Relaxed structures: amorphous Hf74Nb14Si12 oxide

A learned potential made each cell by melting and quenching, and DFT then relaxed it at 0 K.

A cell of the glass, with its volume free (Hf24Nb4O66Si4), relaxed in r2SCAN+rVV10:
98
Lattice="10.7294 0 0 0 10.7294 0 0 0 10.7294" pbc="T T T"
O 5.742 0.166 0.009
O 3.162 1.324 0.034
O 2.95 4.148 0.031
O 8.322 6.299 0.03
O 8.482 9.119 0.143
O 8.808 3.72 0.232
Hf 10.261 5.221 0.202
O 6.214 2.957 0.461
O 0.513 3.389 0.501
O 3.538 6.905 0.477
O 8.243 1.19 0.641
Nb 7.152 10.264 1.009
O 0.113 0.621 1.119
O 2.276 9.402 1.111
Hf 4.896 1.627 1.227
O 1.205 5.808 1.219
Hf 7.268 4.671 1.368
O 6.348 8.471 1.383
Hf 9.761 2.337 1.592
Hf 5.134 6.935 1.755
Hf 1.903 7.644 1.823
Hf 8.522 7.66 1.835
Hf 1.978 3.957 1.903
O 10.551 8.216 1.883
O 5.243 4.819 2.114
O 9.35 5.636 2.097
O 3.565 2.724 2.371
O 6.129 0.451 2.474
O 8.106 3.295 2.588
O 7.016 6.405 2.627
O 8.414 9.595 2.603
Hf 10.383 10.106 2.689
O 0.263 3.574 3.009
O 3.636 7.319 2.996
O 9.539 1.292 3.346
O 1.38 0.519 3.524
O 2.838 4.923 3.499
O 3.977 10.376 3.69
Nb 4.605 4.025 3.795
O 1.781 8.713 3.775
O 5.763 2.58 3.895
Hf 9.98 5.077 4.02
O 0.664 6.514 3.963
Si 2.465 10.183 4.108
O 8.912 7.237 4.243
Hf 7.779 2.449 4.421
Hf 5.897 10.413 4.472
O 5.443 5.436 4.627
Hf 2.581 6.739 4.691
O 6.31 8.509 4.716
O 10.289 9.944 4.733
O 8.078 4.809 4.758
Hf 7.04 6.661 4.945
O 7.525 0.615 5.003
Hf 0.078 1.333 5.044
O 9.566 2.972 5.387
Hf 10.38 8.104 5.404
O 1.615 2.489 5.456
O 3.97 3.446 5.824
O 2.069 5.143 5.848
O 2.334 10.266 5.764
O 4.063 7.124 5.98
O 5.034 0.53 6.222
Si 2.394 3.611 6.241
O 10.179 5.488 6.24
O 6.978 3.093 6.292
O 1.392 7.535 6.314
Hf 8.532 4.301 6.841
O 10.623 0.775 6.923
O 7.512 6.155 6.934
Hf 5.281 2.424 7.19
O 9.649 8.446 7.16
Nb 3.449 10.449 7.261
Hf 1.018 5.925 7.49
Si 4.141 7.354 7.541
O 3.428 1.58 7.832
O 1.775 3.843 7.791
O 4.486 8.91 7.763
O 9.43 2.912 8.228
Si 10.251 1.504 8.276
O 5.301 6.499 8.331
O 2.905 6.581 8.375
O 6.345 1.653 8.609
O 4.373 3.757 8.667
O 2.407 10.128 8.701
O 7.544 4.397 8.754
O 7.576 8.053 8.799
Hf 9.241 9.29 8.922
O 9.037 0.602 8.963
Nb 7.15 6.323 8.991
O 10.633 5.861 9.121
O 0.833 1.568 9.25
Hf 2.628 2.689 9.361
Hf 7.749 2.369 9.682
Hf 4.07 5.496 9.79
O 0.235 9.201 9.76
Hf 1.492 10.554 10.473
O 5.917 5.844 10.643

A cell of the glass, with its volume free (Hf24Nb4O66Si4), relaxed in r2SCAN+rVV10:
98
Lattice="10.68 0 0 0 10.68 0 0 0 10.68" pbc="T T T"
O 3.063 4.76 0.135
Hf 5.194 7.149 0.279
O 3.169 7.581 0.278
Hf 7.299 9.966 0.317
Hf 2.18 3.009 0.747
O 6.107 5.139 0.662
O 8.649 8.476 0.737
Hf 9.651 1.592 0.9
O 8.925 5.616 0.92
O 0.654 7.305 1.156
O 4.418 0.289 1.273
O 1.848 9.708 1.415
O 7.751 1.115 1.513
Hf 2.396 6.126 1.531
O 0.922 1.696 1.628
O 0.989 4.478 1.551
Nb 9.484 7.156 1.745
O 4.409 6.365 2.019
O 10 10.549 2.03
O 5.93 3.041 2.25
O 6.593 9.414 2.217
O 3.273 3.031 2.356
O 9.357 3.024 2.369
O 7.102 6.689 2.625
Nb 1.008 10.626 2.737
Hf 4.499 1.568 2.757
Hf 5.855 5.032 2.804
Hf 7.597 2.339 3.226
Hf 0.071 4.266 3.394
O 9.029 8.323 3.354
O 2.064 5.967 3.508
O 9.963 6.074 3.522
O 2.841 0.738 3.644
Nb 6.996 8.315 3.619
O 5.935 1.152 4.113
O 4.422 4.724 4.125
O 7.258 4.179 4.21
O 1.059 9.275 4.179
O 0.366 1.219 4.465
O 1.813 3.742 4.52
Si 2.907 5.031 4.542
O 5.329 8.032 4.488
O 8.298 1.264 4.768
O 9.733 3.532 5.011
Hf 2.161 1.809 5.216
Hf 9.577 7.627 5.205
O 7.648 9.315 5.213
O 7.777 6.718 5.346
Si 1.756 9.169 5.648
O 3.115 8.333 5.685
Hf 6.727 0.361 5.83
O 3.93 2.446 5.855
Hf 8.352 4.826 5.895
Si 4.692 8.429 5.929
Hf 9.787 1.624 6.024
O 2.958 5.663 6.003
O 10.105 5.871 6.196
O 2.173 10.62 6.322
O 0.627 8.231 6.367
O 5.209 9.88 6.406
O 1.01 2.371 6.972
O 5.136 7.361 7.103
O 6.149 2.026 7.192
O 10.592 0.149 7.287
O 8.224 0.554 7.268
Si 4.561 2.443 7.323
O 9.039 8.028 7.26
O 9.021 3.085 7.392
O 7.571 5.471 7.706
Hf 7.127 7.472 7.834
Hf 3.341 5.942 7.876
Hf 0.269 6.755 7.921
O 4.311 3.897 8.063
O 3.786 1.299 8.221
O 1.5 5.016 8.153
Hf 1.667 0.705 8.302
Hf 0.1 3.608 8.497
O 2.15 7.45 8.504
Hf 9.488 9.697 8.558
Hf 7.75 1.91 8.757
O 7.544 9.181 8.944
O 9.844 5.369 9.001
O 6.748 3.525 9.445
O 4.702 6.032 9.37
O 10.486 8.064 9.368
O 2.947 10.036 9.43
O 1.272 2.36 9.583
O 6.249 0.802 9.708
O 0.539 10.393 9.665
O 7.065 6.88 9.767
Hf 8.002 5.1 9.867
O 8.789 0.461 9.955
O 9.262 2.973 9.97
Nb 4.461 0.314 10.096
Hf 4.891 4.067 10.083
Hf 1.564 8.671 10.306
O 3.992 2.287 10.525
O 5.429 9.159 10.472

A cell of the glass, with its volume free (Hf24Nb6O69Si3), relaxed in r2SCAN+rVV10:
102
Lattice="10.9326 0 0 0 10.9326 0 0 0 10.9326" pbc="T T T"
O 2.957 7.848 0.073
Si 6.716 1.391 0.301
Hf 2.997 9.862 0.39
O 5.388 2.283 0.49
Hf 5.236 4.285 0.493
Si 9.613 2.141 0.616
O 10.627 7.83 0.689
O 2.257 0.782 1.022
O 4.799 10.093 0.979
O 6.968 4.627 1.249
O 1.508 6.16 1.392
O 8.704 9.289 1.37
O 9.988 0.819 1.497
O 6.96 0.441 1.601
Hf 6.514 9.288 1.587
Hf 10.766 9.802 1.659
Hf 3.405 6.928 1.84
O 9.627 3.175 1.863
O 4.144 5.013 2.04
O 1.94 9.138 2.025
O 9.354 5.736 2.199
O 5.302 7.702 2.224
Nb 10.926 6.586 2.491
Nb 8.09 4.253 2.816
Hf 2.582 1.206 2.968
O 4.165 2.363 3.067
O 1.22 2.616 3.137
O 7.004 2.693 3.128
O 10.789 8.35 3.209
O 0.648 0 3.319
Hf 10.392 1.878 3.405
O 6.434 9.633 3.594
Hf 6.926 0.764 3.696
O 3.135 7.631 3.709
Hf 4.435 4.052 4.059
O 7.508 5.38 4.079
O 0.723 5.951 4.072
Hf 1.658 9.167 4.121
O 3.288 10.401 4.105
O 8.828 0.602 4.244
Hf 5.162 8.052 4.278
O 9.264 3.366 4.378
O 5.026 6.048 4.587
O 5.526 0.821 5.079
O 2.561 1.431 5.172
O 2.842 4.13 5.182
O 10.81 9.553 5.408
O 6.842 7.583 5.539
O 10.842 1.591 5.617
O 5.691 3.718 5.557
O 1.695 7.913 5.842
O 0.445 3.939 5.95
Hf 6.552 5.427 5.906
Hf 1.651 5.707 5.855
Nb 4.011 0.271 6.033
O 4.577 9.081 5.957
Nb 9.806 0.04 6.088
O 8.005 10.004 6.224
Nb 1.773 2.593 6.437
Hf 9.463 3.226 6.43
Si 7.738 8.424 6.573
O 8.355 4.893 6.787
O 9.129 7.66 6.859
O 2.548 10.157 6.902
O 3.319 6.457 6.981
O 8.528 1.436 7.138
O 0.309 6.29 7.234
Hf 0.167 8.432 7.221
O 3.569 1.899 7.261
Nb 3.306 8.395 7.351
O 5.309 0.276 7.647
O 2.265 4.171 7.651
O 5.76 5.896 7.749
O 10.445 10.374 7.725
O 0.996 1.89 8.045
O 6.923 8.732 7.959
O 10.156 3.886 8.232
Hf 7.318 10.882 8.15
Hf 9.558 5.868 8.313
Hf 3.933 5.142 8.517
O 1.764 8.243 8.56
O 4.459 8.322 8.765
Hf 4.384 1.589 9.116
O 10.343 7.804 9.103
O 4.93 3.564 9.252
Hf 1.007 3.903 9.323
Hf 6.131 7.247 9.268
O 8.077 6.623 9.459
O 8.514 10.155 9.539
O 3.113 0.035 9.57
O 2.358 5.478 9.745
O 6.29 0.732 9.794
Hf 1.311 0.939 9.925
O 2.549 2.584 9.955
O 10.793 5.465 10.003
O 4.938 5.941 10.291
Hf 1.111 7.1 10.259
Hf 8.869 8.43 10.429
O 10.822 2.396 10.497
O 0.689 10.1 10.724
O 6.819 8.296 10.814
O 8.136 2.13 10.89

A cell of the glass, with its volume free (Hf24Nb4O66Si4), relaxed in r2SCAN+rVV10:
98
Lattice="10.9685 0 0 0 10.9685 0 0 0 10.9685" pbc="T T T"
Si 10.353 9.641 0.16
O 1.591 4.606 0.263
Hf 5.278 5.806 0.331
O 7.165 1.061 0.548
Hf 2.987 2.759 0.457
O 9.806 5.796 0.486
O 9.824 0.158 0.555
Hf 8.742 7.378 0.629
Hf 5.281 0.303 0.779
O 6.43 9.231 0.844
O 3.649 10.063 1.128
O 6.898 5.148 1.222
O 1.454 1.933 1.319
O 9.392 2.921 1.308
O 10.279 8.64 1.497
Nb 8.661 1.19 1.62
Hf 10.776 4.471 1.6
O 4.539 2.114 1.729
O 4.038 5.676 1.824
O 2.317 7.967 1.873
O 7.933 7.543 2.513
O 8.036 10.354 2.665
Hf 7.451 4.139 2.778
O 5.486 10.765 2.827
O 7.296 2.12 2.929
O 0.097 6.365 2.94
Nb 6.622 8.961 2.867
O 4.871 8.151 2.989
O 1.283 10.257 2.995
Hf 1.007 1.323 3.143
O 9.338 4.687 3.101
Hf 0.584 8.357 3.117
Hf 3.358 9.7 3.105
O 0.691 3.481 3.206
O 9.958 0.856 3.353
Hf 3.274 6.557 3.398
Hf 5.334 1.781 3.546
O 3.157 0.839 3.557
O 5.63 3.842 3.803
Hf 9.318 6.459 4.116
O 7.471 5.623 4.306
O 2.286 8.131 4.26
O 9.888 8.486 4.359
Hf 8.891 10.454 4.539
O 2.235 5.271 4.721
O 6.97 9 4.777
O 4.507 6.372 4.982
O 4.192 9.876 5.023
O 1.435 1.917 5.094
Hf 0.66 3.945 5.147
O 7.528 0.667 5.334
O 4.836 1.719 5.49
Hf 5.994 4.943 5.47
Hf 3.036 0.656 5.603
O 10.262 5.68 5.712
O 9.972 2.954 5.916
O 10.096 10.922 6.103
Hf 5.354 8.834 6.272
O 1.856 10.191 6.29
O 6.942 3.497 6.414
Hf 3.117 5.915 6.525
O 6.45 6.789 6.62
Hf 6.537 1.618 6.805
O 4.503 4.475 6.847
O 1.425 6.838 6.844
O 1.715 3.819 6.932
Nb 9.854 1.515 7.043
O 3.762 7.854 7.034
O 5.331 10.635 7.195
O 2.824 1.426 7.516
Hf 1.808 8.752 7.538
Hf 10.568 6.508 7.625
O 8.254 1.425 7.928
Si 1.748 2.58 7.993
O 10.861 8.406 7.971
O 0.321 1.879 8.26
O 5.306 2.053 8.432
O 8.691 6.27 8.387
Nb 6.935 6.646 8.417
O 6.269 8.457 8.566
Hf 4.15 0.273 8.744
Hf 4.459 3.85 8.752
O 3.02 5.427 8.785
O 0.358 5.252 8.937
O 2.914 9.657 9.006
O 5.911 5.26 9.158
O 2.516 3.028 9.352
Si 1.691 5.531 9.815
O 5.451 10.248 9.943
O 1.739 7.103 10.167
Si 5.926 8.669 10.28
O 9.24 8.812 10.28
O 3.842 1.183 10.503
O 6.955 7.229 10.496
O 4.558 7.752 10.608
O 0.908 9.747 10.697
O 4.474 4.058 10.77
Hf 2.592 8.71 10.936

A cell of the glass, with its volume free (Hf24Nb4O68Si5), relaxed in r2SCAN+rVV10:
101
Lattice="11.0453 0 0 0 11.0453 0 0 0 11.0453" pbc="T T T"
O 7.192 5.701 0.126
Hf 5.363 8.729 0.077
Hf 10.411 1.198 0.206
O 4.645 2.224 0.202
Hf 8.625 4.05 0.224
Hf 6.451 1.321 0.387
O 10.551 3.295 0.536
O 0.851 9.034 0.476
O 3.39 8.066 0.746
O 4.978 10.708 0.68
O 1.299 1.513 0.838
O 9.118 7.568 0.769
Hf 3.284 0.889 1
Hf 9.975 9.262 1.335
Hf 1.353 3.466 1.502
O 6.984 3.015 1.625
O 7.358 0.252 1.71
O 2.277 5.452 1.746
O 6.187 7.87 1.777
O 10.136 0.278 1.982
Nb 2.074 8.733 1.955
O 8.768 4.884 2.064
Hf 6.69 5.806 2.085
O 3.072 2.557 2.328
O 2.666 10.392 2.271
O 4.723 5.67 2.567
O 0.16 8.444 2.807
O 8.624 9.359 2.807
Si 3.2 5.909 3.064
Si 7.306 2.852 3.244
Hf 8.522 0.306 3.302
O 0.632 3.42 3.322
O 2.777 7.47 3.267
O 7.819 6.776 3.429
O 8.916 2.434 3.531
Hf 6.927 8.594 3.581
O 7.021 4.315 3.846
O 5.233 9.773 3.81
O 6.652 1.524 3.944
Hf 8.953 5.211 4.135
O 2.699 5.011 4.319
O 10.841 6.36 4.323
O 1.454 1.073 4.393
Hf 2.913 2.668 4.395
Si 10.906 8.012 4.381
O 4.06 1.001 4.554
Hf 10.836 2.225 4.77
O 9.988 0.234 4.88
O 7.512 10.333 4.861
Nb 5.534 0.07 4.992
O 9.523 8.417 5.098
O 1.086 8.76 5.104
O 6.251 7.769 5.276
O 10.156 4.069 5.37
Hf 0.921 5.048 5.535
O 1.508 3.202 5.747
O 4.383 3.263 5.662
Hf 1.127 10.647 5.781
O 8.148 5.731 5.912
Hf 9.079 9.997 6.29
O 2.796 10.667 6.629
O 0.181 1.366 6.73
Nb 7.016 6.923 6.722
O 5.535 10.625 6.872
O 6.56 2.55 7.109
Si 4.966 2.892 7.091
O 7.785 8.721 7.308
O 10.848 9.885 7.282
O 0.701 5.552 7.379
O 5.519 6.178 7.439
O 8.321 0.259 7.686
O 4.081 1.75 7.917
Si 0.189 2.021 8.2
O 4.645 4.006 8.262
O 9.848 2.871 8.417
Hf 3.582 10.792 8.423
Hf 7.902 2.143 8.542
Hf 6.782 10.063 8.487
O 1.4 3.054 8.575
O 7.635 6.386 8.68
O 2.137 9.595 9.058
Hf 0.546 4.944 9.236
O 10.099 7.991 9.156
O 4.965 9.579 9.228
O 0.185 0.805 9.312
Hf 5.895 5.358 9.327
Hf 0.245 9.671 9.271
O 6.601 0.8 9.488
Hf 3.469 2.942 9.631
O 7.191 3.715 9.628
O 1.653 6.467 9.787
O 2.969 0.931 10.013
Nb 8.716 7.21 10.031
O 9.752 5.396 10.098
O 7.243 8.75 10.112
O 4.908 6.978 10.174
O 2.012 4.127 10.644
O 4.428 4.596 10.573
O 9.822 10.322 10.648
O 8.531 1.941 10.755
Hf 3.154 6.085 10.961

A cell of the glass, with its volume free (Hf24Nb6O69Si3), relaxed in r2SCAN+rVV10:
102
Lattice="10.8272 0 0 0 10.8272 0 0 0 10.8272" pbc="T T T"
O 2.185 6.848 0.065
O 4.307 8.592 0.109
O 1.215 9.89 0.169
Si 6.288 4.182 0.287
Hf 6.326 9.219 0.305
Hf 9.452 2.782 0.374
O 2.859 1.483 0.605
O 10.44 7.679 0.611
O 10.444 0.813 0.724
O 9.987 4.749 0.83
Hf 9.804 9.613 0.754
Hf 8.803 6.333 1.129
Hf 3.332 10.151 1.114
O 5.116 3.493 1.207
O 6.904 5.376 1.293
O 4.223 5.938 1.336
Nb 2.854 3.25 1.398
O 7.834 8.246 1.415
O 1.72 4.86 1.617
O 5.339 10.065 1.763
O 2.453 8.669 2.123
O 9.08 2.393 2.317
Nb 2.392 6.816 2.28
O 1.455 2.303 2.549
O 6.452 1.49 2.75
O 9.696 9.946 2.661
O 3.607 0.399 2.863
Hf 10.6 1.012 2.905
Hf 5.197 4.923 2.944
O 9.219 6.75 3.041
O 3.627 3.547 3.138
O 1.015 6.699 3.476
O 3.831 6.7 3.493
Nb 8.049 8.373 3.509
Nb 5.482 0.22 3.643
O 7.079 9.877 3.572
O 6.896 4.03 3.81
Hf 7.868 2.225 4.047
O 6.584 7.332 3.955
O 1.086 0.347 4.181
Hf 2.698 1.655 4.18
O 9.694 1.475 4.654
O 4.624 1.671 4.846
O 5.076 5.311 4.922
Hf 10.293 6.562 4.853
O 4.494 9.457 4.884
O 9.225 8.4 5.068
O 6.83 0.768 5.175
Hf 4.785 7.411 5.155
O 1.594 2.772 5.422
O 8.842 5.417 5.361
Hf 6.913 4.853 5.776
O 0.883 5.289 5.824
O 2.835 7.544 5.875
O 2.578 0.565 5.99
O 7.669 2.94 6.031
Hf 0.453 0.888 6.218
O 0.71 9.687 6.431
Si 1.048 3.816 6.467
Hf 5.761 1.755 6.556
O 6.211 6.667 6.555
Hf 3.048 9.599 6.572
O 10.508 3.024 6.85
O 10.696 7.184 6.904
O 5.301 3.71 6.969
Hf 9.704 9.089 7.032
O 9.444 0.309 7.203
Hf 1.933 6.51 7.298
O 4.805 8.541 7.264
O 4.629 0.223 7.438
O 8.355 7.435 7.516
O 2.121 4.229 7.645
O 7.447 9.613 7.566
O 7.936 4.833 7.766
Hf 8.786 2.996 7.877
Nb 6.464 8.013 7.87
O 7.092 1.745 8.148
O 1.154 1.123 8.187
O 2.166 8.397 8.235
Nb 9.391 6.04 8.343
O 3.625 6.096 8.452
Hf 4.073 4.02 8.552
Hf 8.067 0.219 8.867
Si 4.538 0.52 9.044
O 0.576 6.308 9.025
O 4.462 2.139 9.078
O 9.979 4.272 9.096
O 10.12 9.164 9.109
O 9.335 1.708 9.429
O 6.181 7.619 9.709
O 3.235 10.687 9.739
O 5.9 10.672 9.698
O 5.492 4.897 9.842
Hf 0.995 8.242 9.835
O 8.682 6.529 9.918
Hf 1.294 1.01 10.087
O 2.906 4.16 10.342
Hf 4.231 6.658 10.338
Hf 0.933 4.894 10.518
O 0.729 2.898 10.692
O 7.549 3.288 10.66
O 8.093 10.256 10.736
